Relaxed structures from a DFT study of these cases:
- the reaction O-H* + MoO2Cl2 → O-MoO2Cl* + HCl at a full inhibitor layer of acetic acid (bound by AcOH + OH* → C2H3O2* + H2O; 4.1 per nm²), less one molecule per cell, on amorphous TiO2 with 4.1 OH per nm²
- the reaction [C2H3O2]* + MoO2Cl2 → Cl* + [C2H3O2]MoO2Cl* at a full inhibitor layer of acetic acid (bound by AcOH + OH* → C2H3O2* + H2O; 4.1 per nm²), less one molecule per cell, on amorphous TiO2 with 4.1 OH per nm²
- the reaction [C2H3O2]* + MoO2Cl2 → Cl* + [C2H3O2]MoO2Cl* at a full inhibitor layer of acetic acid (bound by AcOH + OH* → C2H3O2* + H2O; 4.1 per nm²) on amorphous TiO2 with 4.1 OH per nm²
- MoO2Cl2 adsorbed on a full inhibitor layer of acetic acid (bound by AcOH + OH* → C2H3O2* + H2O; 4.1 per nm²) on amorphous TiO2 with 4.1 OH per nm²
- MoO2Cl2 adsorbed on a full inhibitor layer of acetic acid (bound by AcOH + OH* → C2H3O2* + H2O; 4.1 per nm²), less one molecule per cell, on amorphous TiO2 with 4.1 OH per nm²

They can include metastable forms and reference structures, such as a clean host or a free molecule. Learned potentials proposed many of the starting structures, and made any amorphous part.

A slab (C10Cl2H16MoO82Ti36), relaxed in r2SCAN+rVV10 with the first 47 atoms held:
147
Lattice="13 0 0 -6.5 11.2583 0 0 0 30" pbc="T T F"
O 7.145 3.862 6
O -3.152 5.491 6.403
O 4.19 3.112 6.476
O 3.922 0.177 6.751
Ti 8.773 4.061 6.781
O -2.293 8.465 6.923
O 9.6 2.466 7.042
Ti 5.65 3.967 7.07
Ti -2.344 6.75 7.475
Ti 3.905 1.723 7.724
O 5.365 5.664 7.66
Ti -2.189 10.043 7.885
O -0.652 6.258 7.987
Ti 9.406 1.253 8.396
O 8.118 4.448 8.43
O 4.618 8.38 8.356
O 4.009 11.092 8.418
O 5.609 2.754 8.466
O 7.615 0.843 8.588
O 2.293 1.978 8.579
O -0.467 9.516 8.633
O -3.709 9.711 8.83
Ti 5.281 6.845 9.042
O 4.681 0.531 9.054
O -3.212 6.684 9.059
O 7.301 7.459 9.077
O 1.489 4.777 9.332
O 6.505 10.214 9.357
Ti 4.756 9.804 9.48
Ti 6.247 1.338 9.596
Ti 8.244 5.801 9.605
Ti 0.101 5.889 9.558
Ti -5.105 9.102 9.731
O 9.809 2.031 9.945
O 3.756 6.204 9.909
Ti 1.299 1.832 10.098
Ti 0.307 9.35 10.187
O 2.165 9.78 10.227
O -0.526 1.768 10.281
O 6.402 5.481 10.282
O 0.693 7.411 10.531
Ti 2.87 4.807 10.566
O -1.097 5.112 10.661
O 4.293 3.589 10.766
O 5.373 8.192 10.752
O -0.17 11.157 10.923
O 1.778 0.325 10.963
O 8.955 4.969 11.123
Ti 10.961 1.418 11.193
O 6.765 2.584 11.181
O 4.353 10.736 11.24
O 1.826 3.091 11.31
O -1.356 8.936 11.302
O -4.366 8.708 11.398
Ti 5.789 4.272 11.45
Ti -2.414 4.827 11.858
Ti 2.646 10.204 11.927
O 1.955 5.509 12.098
O 8.824 0.783 12.22
O 10.855 2.933 12.257
O 4.687 5.749 12.29
Ti 1.568 7.33 12.277
O 3.152 8.15 12.269
Ti -2.831 8.527 12.288
O 0.929 9.324 12.336
Ti 5.157 7.682 12.42
O -2.457 6.696 12.498
Ti 2.324 0.198 12.728
Ti -0.676 10.363 12.688
Ti 7.476 1.849 12.787
O -2.581 10.528 12.792
O 6.85 7.228 12.968
Ti 1.82 3.51 13.167
O 6.097 4.046 13.404
O 6.302 0.699 13.48
O 5.532 9.295 13.504
O 11.426 0.932 13.609
O 2.303 1.785 13.578
O 0.168 3.712 13.694
O -5.187 10.395 13.688
O -2.279 4.681 13.791
O -3.706 8.165 14.042
Ti 7.457 8.581 14.008
O 3.014 10.016 13.993
Ti -1.434 2.828 14.125
Ti 4.618 5.161 14.06
O 1.267 7.379 14.135
O -0.879 9.057 14.126
O 8.178 2.723 14.288
O 3.112 4.287 14.287
Ti -3.002 6.312 14.335
O 4.235 7.068 14.363
Ti 4.767 10.641 14.543
O 8.37 5.62 14.791
Ti 2.889 8.387 14.898
Ti 7.202 4.292 15.129
Ti -0.263 7.861 15.3
O -0.009 2.021 15.538
O -1.684 6.791 15.482
O 10.547 2.857 15.602
O 5.715 5.472 15.612
H 4.025 1.079 15.692
O 5.811 2.779 15.723
O 6.873 8.08 15.695
O 6.173 11.077 15.806
O 4.318 8.976 15.922
H -1.385 10.931 15.864
C 0.309 0.92 16.015
C 6.046 1.59 16.05
O 10.052 0.288 16.136
Ti 8.902 2.278 16.106
Ti 5.32 7.342 16.097
O 1.418 9.187 16.07
C 4.881 0.672 16.223
O 7.221 1.125 16.264
O 2.93 6.937 16.468
O 0.756 6.509 16.625
H -4.376 11.25 16.565
O 8.089 3.73 16.664
C 1.493 0.807 16.919
C 1.946 6.226 16.882
H 2.044 1.742 16.951
O -0.505 8.93 17.026
C 0.688 9.317 17.123
H 2.986 4.405 17.171
H 4.644 0.6 17.288
C 10.156 0.486 17.396
C 2.279 5.033 17.718
H 1.163 0.52 17.919
O 9.498 1.46 17.875
H 4.635 9.921 17.917
H 1.38 4.474 17.962
O 5.536 7.181 17.955
H 1.315 10.948 18.279
C 4.496 10.925 18.304
H 11.981 0.131 18.379
C 1.23 9.864 18.382
Cl 8.843 6.568 18.464
H 2.778 5.371 18.629
H 2.223 9.452 18.563
O 7.221 9.356 18.821
Mo 6.961 7.695 18.984
H 0.562 9.632 19.207
H 4.057 10.925 19.3
O 6.512 7.41 20.6
Cl 3.365 7.724 20.724
H 4.646 7.542 20.852

A slab (C10ClH15MoO82Ti36), relaxed in r2SCAN+rVV10 with the first 47 atoms held:
145
Lattice="13 0 0 -6.5 11.2583 0 0 0 30" pbc="T T F"
O 7.145 3.862 6
O -3.152 5.491 6.403
O 4.19 3.112 6.476
O 3.922 0.177 6.751
Ti 8.773 4.061 6.781
O -2.293 8.465 6.923
O 9.6 2.466 7.042
Ti 5.65 3.967 7.07
Ti -2.344 6.75 7.475
Ti 3.905 1.723 7.724
O 5.365 5.664 7.66
Ti -2.189 10.043 7.885
O -0.652 6.258 7.987
Ti 9.406 1.253 8.396
O 8.118 4.448 8.43
O 4.618 8.38 8.356
O 4.009 11.092 8.418
O 5.609 2.754 8.466
O 7.615 0.843 8.588
O 2.293 1.978 8.579
O -0.467 9.516 8.633
O -3.709 9.711 8.83
Ti 5.281 6.845 9.042
O 4.681 0.531 9.054
O -3.212 6.684 9.059
O 7.301 7.459 9.077
O 1.489 4.777 9.332
O 6.505 10.214 9.357
Ti 4.756 9.804 9.48
Ti 6.247 1.338 9.596
Ti 8.244 5.801 9.605
Ti 0.101 5.889 9.558
Ti -5.105 9.102 9.731
O 9.809 2.031 9.945
O 3.756 6.204 9.909
Ti 1.299 1.832 10.098
Ti 0.307 9.35 10.187
O 2.165 9.78 10.227
O -0.526 1.768 10.281
O 6.402 5.481 10.282
O 0.693 7.411 10.531
Ti 2.87 4.807 10.566
O -1.097 5.112 10.661
O 4.293 3.589 10.766
O 5.373 8.192 10.752
O -0.17 11.157 10.923
O 1.778 0.325 10.963
O 8.954 4.961 11.119
Ti 10.96 1.41 11.188
O 6.765 2.587 11.185
O 4.358 10.731 11.24
O 1.824 3.09 11.311
O -1.355 8.934 11.303
O -4.373 8.707 11.398
Ti 5.786 4.275 11.455
Ti -2.414 4.817 11.852
Ti 2.65 10.178 11.927
O 1.952 5.507 12.1
O 8.829 0.762 12.23
O 3.153 8.143 12.219
O 10.855 2.922 12.257
O 4.678 5.757 12.295
Ti 1.571 7.333 12.284
Ti -2.836 8.525 12.28
O 0.93 9.32 12.336
Ti 5.149 7.686 12.419
O -2.465 6.69 12.485
Ti 2.327 0.203 12.728
Ti -0.679 10.359 12.693
Ti 7.481 1.832 12.778
O -2.584 10.524 12.789
O 6.843 7.23 12.965
Ti 1.819 3.514 13.167
O 6.084 4.059 13.41
O 6.296 0.697 13.478
O 5.53 9.298 13.511
O 11.418 0.921 13.618
O 2.309 1.791 13.58
O 0.167 3.706 13.705
O -5.187 10.402 13.687
O -2.281 4.675 13.785
O -3.705 8.165 14.031
Ti 7.455 8.585 14
O 3.015 9.969 14.017
Ti -1.44 2.826 14.124
Ti 4.605 5.179 14.068
O 1.276 7.395 14.146
O -0.868 9.072 14.135
O 8.169 2.716 14.279
O 3.103 4.298 14.291
Ti -3.014 6.309 14.317
O 4.238 7.087 14.384
Ti 4.76 10.635 14.547
O 8.361 5.611 14.775
Ti 2.877 8.385 14.993
Ti 7.192 4.287 15.116
Ti -0.271 7.852 15.301
O -0.014 2.018 15.55
O -1.701 6.795 15.462
O 10.539 2.846 15.597
O 5.716 5.468 15.618
H 4.011 1.07 15.685
O 5.797 2.774 15.718
O 6.89 8.089 15.688
H -1.392 10.926 15.834
O 6.175 11.07 15.812
C 0.304 0.915 16.022
C 6.034 1.585 16.039
O 4.316 8.953 15.987
O 10.055 0.272 16.137
Ti 8.888 2.272 16.099
Ti 5.356 7.333 16.107
C 4.871 0.661 16.209
O 1.419 9.175 16.156
O 7.21 1.121 16.25
O 2.885 6.851 16.462
O 0.699 6.491 16.604
O 8.084 3.723 16.656
H -4.458 11.164 16.714
C 1.883 6.149 16.828
C 1.481 0.812 16.94
H 2.111 1.693 16.855
O -0.552 8.92 17.014
H 1.446 4.114 17.203
C 0.625 9.341 17.157
H 4.639 0.572 17.274
C 10.17 0.489 17.391
H 3.169 4.546 17.449
C 2.137 4.874 17.566
H 4.963 10.09 17.834
O 9.494 1.45 17.869
H 1.121 0.723 17.968
O 5.429 7.139 17.968
H 1.278 11.03 18.215
C 4.544 10.969 18.308
C 1.075 9.976 18.409
H 11.846 0.372 18.642
H 1.926 5.043 18.625
H 1.99 9.488 18.743
H 0.304 9.882 19.169
H 3.976 10.71 19.203
O 3.021 7.566 19.482
Mo 4.669 7.191 19.624
O 5.389 8.423 20.524
Cl 4.897 5.197 20.675

A slab (C10H16O80Ti36), relaxed in r2SCAN+rVV10 with the first 47 atoms held:
142
Lattice="13 0 0 -6.5 11.2583 0 0 0 27.5" pbc="T T F"
O 7.145 3.862 6
O -3.152 5.491 6.403
O 4.19 3.112 6.476
O 3.922 0.177 6.751
Ti 8.773 4.061 6.781
O -2.293 8.465 6.923
O 9.6 2.466 7.042
Ti 5.65 3.967 7.069
Ti -2.344 6.75 7.476
Ti 3.905 1.723 7.724
O 5.365 5.664 7.66
Ti -2.189 10.043 7.885
O -0.652 6.258 7.987
Ti 9.406 1.253 8.396
O 8.118 4.448 8.43
O 4.618 8.38 8.356
O 4.009 11.092 8.418
O 5.609 2.754 8.466
O 7.615 0.843 8.588
O 2.293 1.978 8.579
O -0.467 9.516 8.633
O -3.709 9.711 8.83
Ti 5.281 6.845 9.042
O 4.681 0.531 9.054
O -3.212 6.684 9.059
O 7.301 7.459 9.077
O 1.489 4.777 9.332
O 6.505 10.214 9.357
Ti 4.756 9.804 9.48
Ti 6.247 1.338 9.596
Ti 8.244 5.801 9.605
Ti 0.101 5.889 9.558
Ti -5.105 9.102 9.731
O 9.809 2.031 9.945
O 3.756 6.204 9.909
Ti 1.299 1.832 10.098
Ti 0.307 9.35 10.187
O 2.165 9.78 10.227
O -0.526 1.768 10.281
O 6.402 5.481 10.282
O 0.693 7.411 10.531
Ti 2.87 4.807 10.566
O -1.097 5.112 10.661
O 4.293 3.589 10.766
O 5.373 8.192 10.752
O -0.17 11.157 10.923
O 1.778 0.325 10.963
O 8.953 4.972 11.126
Ti 10.961 1.425 11.196
O 6.764 2.583 11.181
O 4.349 10.742 11.241
O 1.828 3.09 11.312
O -1.358 8.94 11.299
Ti 5.792 4.271 11.448
O -4.361 8.713 11.396
Ti -2.414 4.835 11.859
Ti 2.639 10.23 11.93
O 1.961 5.511 12.096
O 8.821 0.806 12.209
O 10.856 2.944 12.256
O 4.698 5.741 12.29
Ti 1.563 7.328 12.274
Ti -2.831 8.535 12.293
O 0.928 9.33 12.337
Ti 5.17 7.674 12.423
O 3.152 8.162 12.358
O -2.455 6.703 12.498
Ti 2.317 0.196 12.729
Ti -0.677 10.372 12.679
Ti 7.474 1.867 12.795
O -2.582 10.54 12.786
O 6.858 7.226 12.978
Ti 1.832 3.507 13.168
O 6.12 4.039 13.405
O 6.309 0.705 13.481
O 5.537 9.295 13.498
O 11.443 0.948 13.598
O 2.302 1.782 13.583
O 0.181 3.716 13.702
O -5.18 10.391 13.703
O -2.266 4.69 13.792
O -3.708 8.168 14.045
Ti 7.45 8.577 14.036
O 3.018 10.073 13.971
Ti -1.425 2.84 14.121
Ti 4.64 5.156 14.065
O 1.235 7.357 14.108
O -0.901 9.057 14.106
O 8.193 2.721 14.302
O 3.13 4.281 14.281
Ti -2.998 6.321 14.336
O 4.261 7.05 14.356
Ti 4.767 10.647 14.523
O 8.382 5.622 14.801
Ti 2.926 8.378 14.805
Ti 7.21 4.299 15.141
Ti -0.268 7.873 15.281
O 0.007 2.024 15.546
O -1.698 6.813 15.496
H 4.067 1.06 15.639
O 10.565 2.866 15.607
O 5.733 5.463 15.617
O 5.83 2.772 15.735
O 6.87 8.086 15.718
O 6.176 11.078 15.798
O 4.292 8.991 15.879
H -1.352 10.916 15.879
C 0.327 0.911 15.992
O 1.408 9.185 15.972
O 10.071 0.303 16.134
C 6.069 1.584 16.059
Ti 8.918 2.288 16.106
Ti 5.315 7.347 16.148
C 4.901 0.663 16.21
O 7.242 1.122 16.287
O 2.906 6.946 16.4
H -4.32 11.254 16.4
O 0.736 6.511 16.607
O 8.109 3.736 16.677
C 1.549 0.766 16.844
H 2.479 4.202 16.806
C 1.936 6.223 16.816
H 2.09 1.704 16.916
O -0.467 8.955 17.021
C 0.741 9.31 17.061
H 4.623 0.612 17.267
C 10.205 0.51 17.386
C 2.29 4.974 17.559
H 1.266 0.409 17.835
O 9.539 1.468 17.886
H 4.825 9.999 17.865
O 5.334 7.177 17.962
H 3.208 5.119 18.126
H 1.466 4.655 18.193
H 1.41 10.899 18.25
C 1.367 9.809 18.303
C 4.598 10.978 18.276
H 12.028 0.28 18.39
H 6.181 7.144 18.419
H 2.382 9.42 18.376
H 0.772 9.515 19.164
H 4.142 10.913 19.262

A slab (C10Cl2H16MoO82Ti36), relaxed in r2SCAN+rVV10 with the first 47 atoms held:
147
Lattice="13 0 0 -6.5 11.2583 0 0 0 30" pbc="T T F"
O 7.145 3.862 6
O -3.152 5.491 6.403
O 4.19 3.112 6.476
O 3.922 0.177 6.751
Ti 8.773 4.061 6.781
O -2.293 8.465 6.923
O 9.6 2.466 7.042
Ti 5.65 3.967 7.07
Ti -2.344 6.75 7.475
Ti 3.905 1.723 7.724
O 5.365 5.664 7.66
Ti -2.189 10.043 7.885
O -0.652 6.258 7.987
Ti 9.406 1.253 8.396
O 8.118 4.448 8.43
O 4.618 8.38 8.356
O 4.009 11.092 8.418
O 5.609 2.754 8.466
O 7.615 0.843 8.588
O 2.293 1.978 8.579
O -0.467 9.516 8.633
O -3.709 9.711 8.83
Ti 5.281 6.845 9.042
O 4.681 0.531 9.054
O -3.212 6.684 9.059
O 7.301 7.459 9.077
O 1.489 4.777 9.332
O 6.505 10.214 9.357
Ti 4.756 9.804 9.48
Ti 6.247 1.338 9.596
Ti 8.244 5.801 9.605
Ti 0.101 5.889 9.558
Ti -5.105 9.102 9.731
O 9.809 2.031 9.945
O 3.756 6.204 9.909
Ti 1.299 1.832 10.098
Ti 0.307 9.35 10.187
O 2.165 9.78 10.227
O -0.526 1.768 10.281
O 6.402 5.481 10.282
O 0.693 7.411 10.531
Ti 2.87 4.807 10.566
O -1.097 5.112 10.661
O 4.293 3.589 10.766
O 5.373 8.192 10.752
O -0.17 11.157 10.923
O 1.778 0.325 10.963
O 6.788 2.585 11.078
O 8.967 5.005 11.143
Ti 10.961 1.458 11.205
O 4.342 10.778 11.246
O 1.832 3.088 11.337
O -1.357 8.943 11.297
Ti 5.801 4.227 11.424
O -4.359 8.706 11.394
Ti -2.404 4.872 11.874
Ti 2.609 10.339 11.925
O 8.732 0.845 12.149
O 2.011 5.516 12.115
O 10.912 2.994 12.264
Ti 1.586 7.336 12.254
Ti -2.83 8.553 12.288
O 0.94 9.333 12.336
O 4.832 5.714 12.369
Ti 5.231 7.646 12.433
O -2.394 6.734 12.525
O 3.192 8.118 12.456
Ti 2.331 0.211 12.735
Ti -0.667 10.393 12.659
Ti 7.345 1.946 12.796
O -2.585 10.532 12.781
O 6.925 7.227 13.024
Ti 1.923 3.527 13.188
O 6.062 3.746 13.314
O 6.219 0.738 13.461
O 5.584 9.307 13.471
O 11.455 1.01 13.598
O 2.356 1.799 13.602
O 0.257 3.724 13.73
O -5.151 10.409 13.725
O -2.223 4.729 13.821
O 3.057 10.107 13.905
O 8.373 2.623 14.149
Ti -1.382 2.901 14.129
Ti 4.918 5.022 14.106
O 1.274 7.381 14.097
O -3.684 8.171 14.072
Ti 7.471 8.593 14.08
O -0.867 9.101 14.125
O 3.33 4.268 14.258
Ti -2.863 6.387 14.388
O 4.394 7.04 14.387
Ti 4.788 10.663 14.462
Ti 3 8.328 14.649
O 8.599 5.695 15.167
Ti -0.177 7.971 15.291
O -1.574 6.848 15.519
O -0.03 2.051 15.564
O 10.559 2.978 15.645
O 6.851 8.073 15.745
Ti 8.909 2.333 15.822
O 5.805 5.484 15.849
O 4.289 9.093 15.819
H -1.446 11.047 15.795
O 6.169 11.099 15.785
H 4.536 1.466 15.853
O 1.502 9.195 15.922
C 0.31 0.934 15.989
O 7.3 1.018 16.047
O 10.037 0.458 16.064
Ti 5.215 7.49 16.215
O 2.981 6.984 16.321
C 4.987 0.659 16.443
Ti 7.543 5.313 16.487
H 2.224 1.629 16.597
O 0.825 6.573 16.638
H -4.501 11.109 16.713
C 1.535 0.826 16.844
C 2.025 6.307 16.844
C 6.347 1.121 16.851
O 7.972 3.581 16.925
O -0.34 9.047 17.033
H 2.855 4.39 17.076
C 0.902 9.272 17.055
H 4.371 0.461 17.316
C 10.07 0.596 17.328
C 2.417 5.159 17.717
O 9.277 1.468 17.802
H 4.83 10.196 17.84
H 1.247 0.927 17.894
O 6.452 1.631 18.018
O 5.137 7.4 18.028
H 1.551 4.757 18.234
Cl 8.184 6.584 18.212
H 2.657 9.233 18.238
C 4.502 11.149 18.241
C 1.616 9.537 18.323
H 11.871 0.543 18.362
H 3.191 5.477 18.417
H 5.948 7.292 18.545
H 1.56 10.603 18.559
Mo 7.837 2.74 19.08
H 1.115 9.004 19.13
H 4.039 11.05 19.221
Cl 9.822 3.824 19.487
O 6.729 3.924 19.525
O 7.843 1.612 20.329
